Relaxed structures: amorphous Si47H29N18C6 at 2.487 g/cm³

A learned potential made each cell by melting and quenching, and DFT then relaxed it at 0 K.

A cell of the glass, at a fixed density (C8H37N23Si60), relaxed in r2SCAN+rVV10:
128
Lattice="11.2643 0 0 0 11.2643 0 0 0 11.2643" pbc="T T T"
Si 9.817 11.038 0.087
H 4.531 2.125 0.317
Si 3.357 10.212 0.25
N 7.463 4.474 0.822
Si 10.92 4.378 0.929
Si 5.784 5.145 0.902
Si 5.6 9.975 0.895
N 1.092 3.488 1.019
N 0.234 5.973 0.997
Si 1.872 6.451 1.015
Si 1.662 8.79 1.068
H 7.614 8.796 1.061
Si 1.969 0.471 1.229
Si 7.499 2.53 1.157
H 4.889 4.031 1.23
Si 10.561 7.284 1.533
Si 4.82 7.891 1.496
N 8.958 6.737 1.834
Si 8.774 0.66 1.948
H 2.696 5.768 2.045
N 5.702 6.432 2.023
Si 2.031 2.564 2.173
N 9.815 4.115 2.238
Si 8.481 5.157 2.162
Si 8.249 8.258 2.274
H 9.398 9.146 2.596
Si 0.807 10.3 2.612
Si 6.603 11.192 2.643
H 11.092 7.7 2.854
Si 6.268 2.219 3.054
Si 4.052 2.83 3.32
Si 3.947 8.814 3.418
N 7.495 5.075 3.527
Si 10.394 0.324 3.566
Si 6.368 6.367 3.617
Si 10.699 3.902 3.713
H 0.31 5.107 3.796
C 7.317 7.911 3.798
Si 0.659 2.03 3.957
H 6.72 8.751 4.133
H 4.056 3.985 4.237
H 2.721 5.323 4.153
Si 2.403 10.358 4.187
N 7.202 2.57 4.526
Si 5.314 10.433 4.482
Si 3.799 0.924 4.633
H 1.6 6.567 4.65
H 8.062 7.715 4.575
H 0.368 7.802 4.605
H 9.691 6.558 4.734
Si 7.948 4.09 4.839
C 2.51 6.057 4.936
N 5.323 6.102 4.921
Si 3.941 7.181 4.985
N 9.627 3.981 5.06
H 8.269 9.424 5.248
C 11.225 7.749 5.614
Si 9.516 0.17 5.718
C 10.151 6.682 5.722
Si 7.595 1.488 5.833
H 10.839 8.745 5.817
H 6.425 0.579 5.997
Si 0.969 2.541 6.217
H 5.134 3.824 6.172
C 8.691 9.83 6.161
N 7.431 4.841 6.304
Si 10.446 4.92 6.276
Si 5.75 5.16 6.285
H 0.794 7.59 6.3
Si 1.446 10.651 6.275
N 0.78 4.293 6.412
H 9.336 7.017 6.379
H 6.652 8.268 6.385
Si 5.468 9.148 6.444
H 3.27 4.017 6.519
Si 2.28 5.104 6.482
N 4.098 8.043 6.487
Si 2.835 1.269 6.666
H 9.287 9.07 6.654
H 7.857 10.079 6.825
N 7.841 2.363 7.331
Si 10.849 1.123 7.401
H 5.453 0.659 7.737
Si 8.094 4.036 7.68
N 9.741 4.524 7.808
N 5.348 5.922 7.772
N 2.587 6.106 7.888
Si 4.045 7.043 7.863
H 4.892 3.072 8.029
H 9.884 8.002 8.094
H 7.664 8.521 8.098
Si 1.459 9.209 8.079
Si 5.268 10.554 8.273
H 7.924 6.811 8.41
Si 8.778 1.528 8.588
H 9.565 9.704 8.622
Si 3.091 1.048 8.91
H 3.593 3.844 8.903
C 7.631 7.756 8.861
Si 0.999 11.251 8.904
C 4.628 3.514 9.006
Si 11.003 7.985 9.039
H 2.278 2.322 9.06
N 7.36 4.504 9.172
Si 10.768 4.732 9.173
Si 5.7 4.961 9.159
N 0.134 6.334 9.174
Si 1.742 5.749 9.332
H 6.622 7.688 9.257
N 4.221 7.958 9.309
Si 3.388 9.543 9.274
N 1.125 4.136 9.421
Si 8.718 10.66 9.355
H 8.311 8.014 9.667
Si 4.842 2.055 10.124
Si 6.613 10.556 10.176
Si 7.081 1.596 10.337
H 9.72 3.058 10.508
Si 1.545 2.973 10.614
Si 8.273 4.955 10.556
N 5.43 5.812 10.629
C 9.89 4.138 10.663
N 2.618 6.212 10.728
H 8.429 6.398 10.668
Si 4.159 7.002 10.719
Si 0.449 0.956 10.838
H 2.986 3.07 10.907
Si 10.867 8.934 11.197

A cell of the glass, at a fixed density (C7H36N22Si58), relaxed in r2SCAN+rVV10:
123
Lattice="11.1165 0 0 0 11.1165 0 0 0 11.1165" pbc="T T T"
Si 11.041 2.603 0.127
N 10.322 8.244 0.105
Si 0.922 8.626 0.124
H 3.137 2.764 0.351
N 6.725 10.276 0.484
C 1.07 10.411 0.557
H 4.768 4.327 0.749
Si 10.409 4.807 0.968
Si 5.102 10.53 0.977
Si 7.801 3.377 1.097
N 6.167 6.877 1.118
H 0.194 10.728 1.13
Si 9.256 1.523 1.237
H 1.952 10.577 1.177
Si 7.799 6.288 1.253
Si 2.928 6.581 1.287
N 1.69 7.764 1.385
H 0.989 1.578 1.46
H 2.809 4.232 1.518
N 2.201 5.041 1.47
Si 8.088 10.615 1.535
Si 9.54 8.654 1.634
Si 5.582 3.664 1.799
N 8.717 4.742 1.865
Si 5.092 1.445 2.038
N 4.642 9.326 2.15
N 8.456 7.455 2.238
Si 5.296 7.712 2.396
Si 0.882 5.186 2.582
N 3.929 6.745 2.659
Si 1.143 1.54 2.948
Si 1.176 8.157 2.989
N 10.665 8.674 2.984
Si 6.931 0.634 3.303
H 9.579 10.691 3.441
Si 9.785 1.067 3.493
Si 3.371 1.175 3.475
Si 3.727 9.989 3.525
Si 9.111 4.197 3.61
N 2.079 9.449 3.721
C 1.365 6.523 3.797
Si 0.26 3.444 3.859
N 6.16 7.646 3.879
Si 7.857 7.615 3.873
Si 5.359 3.865 4.107
Si 3.154 6.197 4.075
Si 7.359 2.733 4.247
H 3.289 4.728 4.28
Si 1.155 10.766 4.436
Si 9.787 8.584 4.569
H 5.676 5.187 4.72
H 0.771 6.42 4.699
N 4.74 9.677 4.894
Si 8.804 5.938 5.135
Si 6.127 10.695 5.205
Si 5.204 8.052 5.288
N 3.826 7.047 5.408
Si 4.115 2.157 5.459
N 10.106 7.095 5.484
H 5.236 1.021 5.628
Si 9.349 1.198 5.785
Si 10.497 10.321 5.867
Si 1.079 3.108 5.969
Si 2.035 0.924 6.194
Si 7.474 2.396 6.525
Si 7.413 9.222 6.5
Si 2.879 6.778 6.814
N 6.044 8.081 6.797
H 3.368 9.459 6.845
Si 8.432 4.487 6.9
N 1.436 7.704 6.94
Si 10.223 2.974 7.028
Si 10.937 7.039 6.959
Si 2.262 4.626 7.185
H 10.9 5.614 7.336
H 4.384 10.697 7.483
Si 3.935 3.139 7.613
C 3.912 9.759 7.745
Si 0.587 10.905 7.735
H 5.148 0.935 7.753
H 5.256 3.635 8.043
H 8.268 5.173 8.201
N 3.798 7.076 8.239
Si 4.996 8.324 8.171
Si 6.495 1.19 8.282
H 2.072 1.798 8.258
N 10.47 8.082 8.266
Si 0.967 8.748 8.273
Si 7.853 10.448 8.414
H 3.183 9.954 8.525
H 5.93 5.683 8.574
C 2.963 2.065 8.849
Si 9.865 0.224 9.103
H 3.452 1.121 9.07
Si 9.837 2.572 9.26
H 8.387 2.868 9.295
Si 1.504 4.942 9.394
H 8.365 7.41 9.376
C 5.97 5.411 9.629
Si 2.757 6.868 9.599
Si 9.812 7.406 9.715
N 5.783 8.273 9.717
H 5.253 4.606 9.788
H 6.971 5.039 9.831
Si 10.333 5.189 9.826
N 1.698 8.241 9.755
H 4.582 10.8 9.767
C 6.182 1.987 9.941
H 6.335 3.058 9.924
Si 7.077 9.281 10.235
H 5.152 1.799 10.253
Si 2.183 2.932 10.332
H 10.065 10.609 10.376
H 3.501 9.594 10.481
C 3.993 10.549 10.646
H 6.854 1.527 10.669
Si 5.453 6.838 10.652
H 3.232 0.198 10.777
H 7.905 3.861 10.827
H 1.128 11.063 10.8
H 8.251 6.163 10.992
N 3.776 6.816 10.971
H 8.049 8.452 10.954

A cell of the glass, at a fixed density (C8H37N23Si60), relaxed in r2SCAN+rVV10:
128
Lattice="11.2643 0 0 0 11.2643 0 0 0 11.2643" pbc="T T T"
H 7.823 4.031 0.047
N 3.997 2.62 0.092
H 4.45 9.702 0.21
C 5.545 9.681 0.232
Si 10.003 3.518 0.302
H 3.025 2.706 0.392
Si 7.183 7.3 0.435
Si 11.173 10.816 0.428
H 9.682 4.967 0.475
Si 0.963 3.509 0.749
Si 8.919 0.019 0.877
Si 9.239 8.118 0.895
Si 11.202 7.026 1.139
N 5.967 1.079 1.221
Si 1.192 8.999 1.173
Si 5.282 5.39 1.287
H 3.283 6.787 1.344
H 5.785 9.572 1.298
Si 1.148 1.24 1.428
Si 4.991 2.47 1.454
H 2.809 5.079 1.528
C 3.567 5.822 1.778
N 6.217 6.764 1.799
Si 9.292 2.018 1.856
N 5.843 3.902 1.944
N 7.942 10.645 2.222
H 3.769 10.795 2.26
Si 6.928 0.702 2.623
Si 2.924 0.661 2.732
C 3.867 2.237 2.848
N 7.849 2.183 2.772
H 3.167 3.075 2.829
H 3.588 5.939 2.866
Si 8.723 9.222 2.862
Si 0.712 4.243 3.038
Si 7.09 3.658 3.07
N 8.031 5.142 3.062
Si 10.944 1.06 3.194
Si 0.491 6.567 3.296
Si 7.044 6.596 3.269
H 5.411 8.668 3.294
H 3.809 7.998 3.533
Si 1.358 8.716 3.519
H 4.433 2.348 3.767
H 1.604 3.371 3.844
N 10.438 3.968 3.834
N 7.797 8.091 3.828
Si 10.677 10.073 3.786
H 4.939 0.286 4.032
C 4.618 8.529 4.034
C 6.002 0.41 4.194
H 3.868 4.582 4.245
Si 9.335 5.216 4.189
N 10.316 6.623 4.287
H 4.287 9.524 4.325
N 6.038 6.124 4.607
H 6.358 10.727 4.623
N 6.517 3.308 4.708
Si 10.371 2.584 4.86
Si 2.434 0.353 4.96
H 2.299 4.826 5.03
H 8.974 2.222 5.097
C 3.36 4.653 5.207
H 3.756 2.556 5.321
Si 6.534 1.703 5.414
Si 5.381 7.547 5.408
Si 6.763 4.8 5.498
Si 7.554 8.287 5.614
Si 2.198 9.439 5.551
H 3.697 0.663 5.689
H 7.854 1.109 5.726
N 8.451 5.126 5.655
H 3.737 5.54 5.702
Si 10.795 6.958 5.939
C 3.598 3.384 6.004
Si 10.41 10.808 5.971
H 0.608 5.957 6.199
Si 0.867 1.05 6.453
H 2.695 3.071 6.547
H 2.055 7.167 6.641
Si 8.725 6.471 6.745
Si 0.265 8.98 6.745
Si 8.377 10.147 6.759
N 4.599 7.129 6.888
N 5.73 1.754 6.974
H 8.32 2.577 6.967
Si 11.205 3.037 6.99
N 6.056 4.682 7.025
Si 4.985 3.313 7.23
H 2.493 5.142 7.303
H 5.556 9.464 7.408
Si 3.304 9.814 7.585
N 4.968 10.283 7.563
Si 3.073 7.519 7.655
H 8.992 9.14 7.724
Si 1.29 4.572 7.916
Si 5.596 6.118 7.883
Si 5.903 0.393 8.049
N 7.519 11.01 8.023
H 6.702 7.014 8.283
Si 1.813 0.23 8.382
Si 8.46 3.043 8.351
Si 8.748 5.304 8.736
N 4.507 3.46 8.867
Si 11.012 5.893 9.016
Si 0.272 8.241 9.018
N 2.543 1.567 9.25
H 7.267 2.676 9.17
H 8.54 7.504 9.337
Si 8.611 10.69 9.341
Si 10.915 0.102 9.435
Si 10.374 2.389 9.434
Si 1.413 2.913 9.538
N 5.388 0.858 9.65
Si 4.57 5.042 9.591
Si 4.136 2.044 9.768
Si 2.793 6.466 9.8
H 6.593 8.792 9.767
Si 9.384 8.618 9.887
H 3.088 9.768 10.028
H 5.244 7.855 10.357
Si 2.252 8.609 10.461
Si 7.382 5.288 10.64
C 6.085 8.483 10.689
N 7.871 0.046 10.751
N 5.637 5.185 10.88
Si 0.946 5.603 10.914
Si 6.159 0.131 11.058

A cell of the glass, at a fixed density (C7H36N22Si58), relaxed in r2SCAN+rVV10:
123
Lattice="11.1165 0 0 0 11.1165 0 0 0 11.1165" pbc="T T T"
Si 5.941 2.438 0.022
Si 1.144 0.519 0.084
N 0.048 7.679 0.057
Si 4.096 0.889 0.164
H 1.251 3.623 0.15
Si 0.402 6.016 0.237
N 6.203 6.465 0.412
Si 9.414 4.884 0.541
N 3.386 7.63 0.533
Si 9.713 8.302 0.714
Si 2.893 9.301 0.65
H 9.663 9.785 0.734
Si 6.974 0.579 0.906
H 3.196 3.261 1.227
Si 9.011 1.356 1.42
H 3.925 5.392 1.535
H 6.198 9.109 1.465
N 1.383 5.868 1.673
N 1.061 0.768 1.828
Si 2.965 6.498 1.779
H 0.515 3.439 1.911
N 3.928 0.943 1.994
Si 6.345 5.923 2.038
Si 8.469 3.469 2.205
H 4.667 8.736 2.179
Si 6.129 3.632 2.314
N 9.726 7.799 2.333
C 5.556 9.318 2.32
N 2.639 9.639 2.337
Si 4.011 2.751 2.375
H 7.719 6.209 2.533
Si 5.468 0.041 2.554
Si 2.41 0.198 2.642
H 10.454 7.143 2.603
Si 10.749 1.037 2.798
Si 0.959 4.572 2.754
H 5.504 6.804 2.845
H 7.719 9.128 2.915
H 6.042 8.897 3.189
N 3.349 7.11 3.343
Si 8.967 8.732 3.556
Si 2.871 8.693 3.805
Si 2.851 3.945 3.988
H 0.625 9.498 4.033
N 5.31 0.596 4.183
N 2.423 0.554 4.29
Si 9.754 10.78 4.313
Si 10.492 4.924 4.352
Si 4.032 5.885 4.423
H 0.703 7.789 4.353
Si 10.731 2.568 4.537
Si 8.296 4.11 4.647
Si 6.003 4.483 4.591
C 1.194 8.745 4.595
H 6.463 8.38 4.686
N 4.025 9.431 4.896
Si 3.884 0.031 5.007
Si 8.563 1.656 5.022
Si 1.414 1.476 5.412
Si 6.434 0.902 5.457
Si 8.998 7.71 5.583
Si 5.554 9.023 5.64
H 10.483 10.653 5.594
H 7.735 6.999 5.913
H 1.125 4.429 5.973
C 1.162 9.032 6.084
H 3.986 2.609 6.218
Si 2.282 3.473 6.172
Si 10.735 6.281 6.187
Si 5.473 2.966 6.293
N 6.363 10.445 6.32
H 3.896 0.566 6.353
H 9.135 8.925 6.409
H 0.17 9.353 6.416
H 1.844 9.836 6.351
H 1.097 0.517 6.471
Si 3.802 6.782 6.525
N 5.167 7.87 6.838
Si 9.056 4.808 6.929
Si 1.556 7.487 7.012
Si 8.598 1.708 7.381
H 4.034 5.644 7.445
H 3.553 9.792 7.357
Si 7.239 10.271 7.826
N 8.718 11.111 7.75
Si 10.368 3.136 7.855
H 0.211 0.157 7.961
H 3.656 0.244 8.175
H 1.784 1.342 8.2
Si 6.205 7.578 8.197
N 7.583 8.638 8.187
Si 1.569 2.806 8.251
H 0.896 5.156 8.33
C 3.468 10.292 8.315
Si 5.583 3.987 8.374
Si 7.263 5.546 8.442
H 9.576 6.947 8.476
H 2.443 10.217 8.668
Si 10.108 10.919 8.714
C 1.717 7.667 8.862
H 2.757 7.99 8.977
Si 8.983 8.165 9.081
H 5.885 0.66 9.206
Si 7.299 2.657 9.23
N 10.303 9.281 9.165
C 6.243 10.74 9.305
Si 1.694 5.85 9.385
N 5.123 8.028 9.523
Si 4.725 9.734 9.541
Si 3.818 4.841 9.806
Si 9.441 3.353 9.953
Si 0.636 8.709 9.956
H 8.178 10.593 10.323
Si 2.351 3.125 10.409
Si 10.166 1.243 10.536
C 7.109 10.495 10.558
N 2.57 1.424 10.733
Si 7.734 6.228 10.708
Si 4.715 6.871 10.726
N 8.511 7.779 10.696
H 7.004 9.457 10.881
N 1.488 9.927 10.868
N 4.172 10.269 11.101

A cell of the glass, at a fixed density (C8H37N23Si60), relaxed in r2SCAN+rVV10:
128
Lattice="11.2643 0 0 0 11.2643 0 0 0 11.2643" pbc="T T T"
N 6.413 2.916 0.217
N 9.114 6.822 0.225
Si 9.59 8.48 0.185
Si 1.954 1.844 0.358
Si 4.671 2.758 0.388
H 5.884 7.647 0.412
Si 7 4.53 0.495
Si 1.261 7.305 0.527
N 11.262 8.473 0.5
H 5.891 5.478 0.608
Si 0.817 9.984 0.561
C 9.013 2.039 0.81
H 9.344 3.071 0.924
Si 5.513 9.006 0.873
Si 3.8 0.759 1.042
Si 1.601 5.104 0.952
Si 7.329 10.347 1.031
Si 10.463 0.957 1.08
Si 3.763 6.168 1.198
N 0.58 1.895 1.357
N 8.626 9.235 1.397
H 10.51 4.971 1.488
Si 9.305 5.822 1.658
N 7.996 4.706 1.907
H 1.172 10.4 1.916
H 6.118 0.848 2.12
Si 4.115 4.102 2.141
Si 2.602 7.853 2.284
C 7.007 0.273 2.391
Si 8.477 1.324 2.455
N 9.851 0.273 2.561
H 6.827 7.879 2.823
Si 8.24 8.332 2.846
Si 4.291 9.308 2.817
Si 0.76 2.393 2.999
Si 2.031 4.22 3.058
C 9.333 6.889 3.142
H 10.325 7.362 3.161
Si 3.872 0.31 3.296
H 10.683 2.873 3.321
Si 7.755 3.933 3.449
H 6.856 11.05 3.355
H 1.052 10.624 3.577
N 8.533 2.402 3.75
H 10.992 9.535 3.804
Si 5.493 3.954 3.904
Si 9.862 10.461 3.887
Si 1.704 0.581 4.05
H 0.128 7.593 4.171
N 8.514 9.389 4.185
Si 1.569 7.474 4.289
Si 5.122 1.764 4.712
N 8.383 4.703 4.848
Si 4.626 8.173 4.79
H 6.504 1.272 4.899
Si 9.024 6.283 4.902
Si 2.372 5.41 5.002
Si 4.642 5.834 5.033
Si 9.454 1.907 5.176
N 9.783 0.211 5.281
H 0.683 2.549 5.319
H 10.801 3.902 5.428
H 0.097 5.854 5.616
C 10.96 2.852 5.666
Si 2.575 8.946 5.708
Si 7.945 8.912 5.76
N 7.874 7.17 5.86
H 6.304 3.565 5.984
C 10.473 6.322 6.022
H 5.426 10.944 5.975
Si 5.818 9.528 6.146
Si 7.743 3.847 6.205
Si 2.276 11.239 6.151
H 10.719 7.336 6.345
N 8.476 2.353 6.514
H 0.075 9.869 6.451
Si 4.012 1.349 6.723
H 10.989 2.765 6.754
Si 10.109 10.615 6.756
H 10.174 5.757 6.908
Si 1.543 4.565 7.021
N 8.931 9.406 7.105
H 1.333 0.115 7.289
Si 4.726 5.876 7.316
Si 7.569 6.487 7.447
H 7.507 0.261 7.49
N 7.859 4.797 7.588
Si 1.892 8.268 7.776
Si 8.407 1.349 7.901
N 5.981 6.918 7.898
Si 2.968 3.061 7.978
H 0.452 8.386 8.102
C 10.024 0.492 8.224
H 10.851 1.219 8.203
Si 2.631 6.171 8.214
Si 5.549 8.547 8.198
H 10.037 3.496 8.49
H 6.145 0.367 8.611
H 11.057 5.801 8.644
Si 4.976 4.076 8.665
N 8.566 7.116 8.673
Si 8.477 8.807 8.682
Si 4.167 0.92 8.998
Si 7.243 3.913 8.975
H 0.415 3.451 9.096
N 6.859 9.221 9.131
H 0.597 10.158 9.136
N 7.844 2.301 9.206
Si 1.877 1.491 9.339
C 10.668 3.795 9.328
Si 3.516 8.831 9.294
C 10.643 5.295 9.521
Si 10.545 10.635 9.608
H 5.073 1.89 9.696
Si 6.327 10.712 9.748
H 4.807 5.012 9.834
Si 9.015 6.041 9.949
N 9.48 9.317 9.924
H 10.327 3.257 10.216
N 7.838 4.838 10.292
H 0.064 5.55 10.337
Si 3.076 6.878 10.378
Si 2.725 3.697 10.591
Si 4.262 10.392 10.748
N 7.407 0.129 10.883
Si 7.67 1.832 10.867
H 2.002 9.925 10.965
N 10.938 11.116 11.188

A cell of the glass, at a fixed density (C7H37N23Si60), relaxed in r2SCAN+rVV10:
127
Lattice="11.2432 0 0 0 11.2432 0 0 0 11.2432" pbc="T T T"
Si 9.036 5.321 0.06
H 1.299 0.628 0.154
H 5.391 6.806 0.237
Si 7.037 4.192 0.326
Si 8.101 7.319 0.4
Si 10.701 2.308 0.486
N 2.985 3.091 0.452
Si 2.685 10.058 0.648
N 2.173 0.467 0.66
Si 6.674 10.019 0.706
Si 3.972 4.401 0.887
Si 0.446 7.099 0.867
Si 10.246 11.013 0.9
Si 8.026 0.562 0.989
Si 2.72 6.346 0.96
Si 11.199 4.824 1.058
Si 8.795 9.205 1.429
Si 2.585 1.862 1.593
H 1.943 9.295 1.703
Si 4.677 9.907 1.722
Si 9.174 3.555 1.871
Si 4.387 7.625 1.887
Si 6.643 6.979 2.204
H 4.817 1.555 2.261
N 4.784 4.247 2.38
Si 6.455 4.697 2.473
N 3.884 1.552 2.674
N 1.295 2.335 2.673
Si 0.125 10.423 2.828
Si 8.153 1.682 2.95
Si 0.301 8.049 3.03
Si 0.938 4.036 3.064
Si 8.04 8.386 3.42
H 6.825 2.035 3.521
H 6.94 4.073 3.704
C 2.332 5.033 3.659
Si 9.39 5.049 3.732
Si 1.013 1.073 3.898
Si 4.058 4.562 3.936
Si 4.309 10.241 3.927
Si 9.704 0.338 4.036
Si 4.156 7.368 4.115
H 6.011 8.727 4.139
N 10.837 4.109 4.199
H 7.48 9.485 4.245
H 2.872 10.041 4.182
Si 9.787 7.267 4.318
Si 3.961 1.672 4.407
Si 1.61 6.556 4.364
N 4.961 5.915 4.583
N 5.111 8.803 4.645
H 7.48 0.387 4.742
N 4.942 0.319 4.828
N 10.837 1.395 4.816
N 4.56 3.184 4.984
H 9.113 10.615 4.955
C 2.363 1.215 5.132
N 2.802 7.536 5.145
H 0.603 6.305 5.417
Si 10.6 2.966 5.462
H 1.17 9.579 5.649
H 2.466 0.305 5.724
Si 6.391 0.363 5.695
H 2.238 3.854 5.663
H 2.034 1.988 5.817
Si 8.263 4.661 5.778
N 8.926 3.067 5.907
Si 5.51 5.913 6.217
Si 5.593 8.83 6.342
Si 5.529 3.188 6.448
N 6.586 4.575 6.372
H 9.38 9.911 6.35
H 0.122 10.793 6.444
H 1.393 5.104 6.454
Si 9.692 6.419 6.536
N 6.389 7.342 6.487
N 6.509 1.795 6.647
C 1.784 4.091 6.622
C 0.747 9.915 6.599
N 6.624 10.144 6.551
H 8.789 0.649 6.716
Si 3.123 7.436 6.828
C 0.543 3.235 6.89
Si 8.211 1.978 7.019
H 0.155 9.106 7.031
N 4 5.934 7.147
H 0.782 2.229 7.231
N 4.124 8.811 7.178
Si 8.212 9.677 7.197
H 1.557 10.171 7.286
Si 7.89 7.451 7.407
H 1.865 7.47 7.581
H 0 3.697 7.722
Si 3.18 4.509 7.774
N 4.518 3.397 7.874
H 3.898 11.199 8.204
H 2.473 2.019 8.293
Si 11.173 6.308 8.339
H 8.084 5.197 8.604
Si 4.018 9.772 8.615
H 10.413 1.781 8.864
H 0.918 1.606 9.033
Si 9.225 2.66 8.956
H 6.767 3.382 8.955
H 11.031 10.978 9.013
Si 9.485 4.944 9.099
H 7.831 0.701 9.167
C 1.939 1.923 9.237
Si 8.105 10.482 9.272
Si 5.371 3.174 9.376
N 2.584 4.811 9.393
H 5.712 0.805 9.53
Si 7.112 7.327 9.551
H 2.409 1.109 9.778
Si 6.091 9.411 9.809
Si 0.048 8.069 9.932
Si 2.332 8.791 9.875
Si 3.04 6.472 9.964
Si 10.296 10.156 10.021
C 5.154 1.518 10.143
Si 5.27 6.159 10.141
H 4.123 1.19 10.204
Si 1.949 3.446 10.305
N 5.303 4.406 10.742
Si 8.3 2.423 11.012
N 0.408 3.646 11.068
H 5.573 1.498 11.151
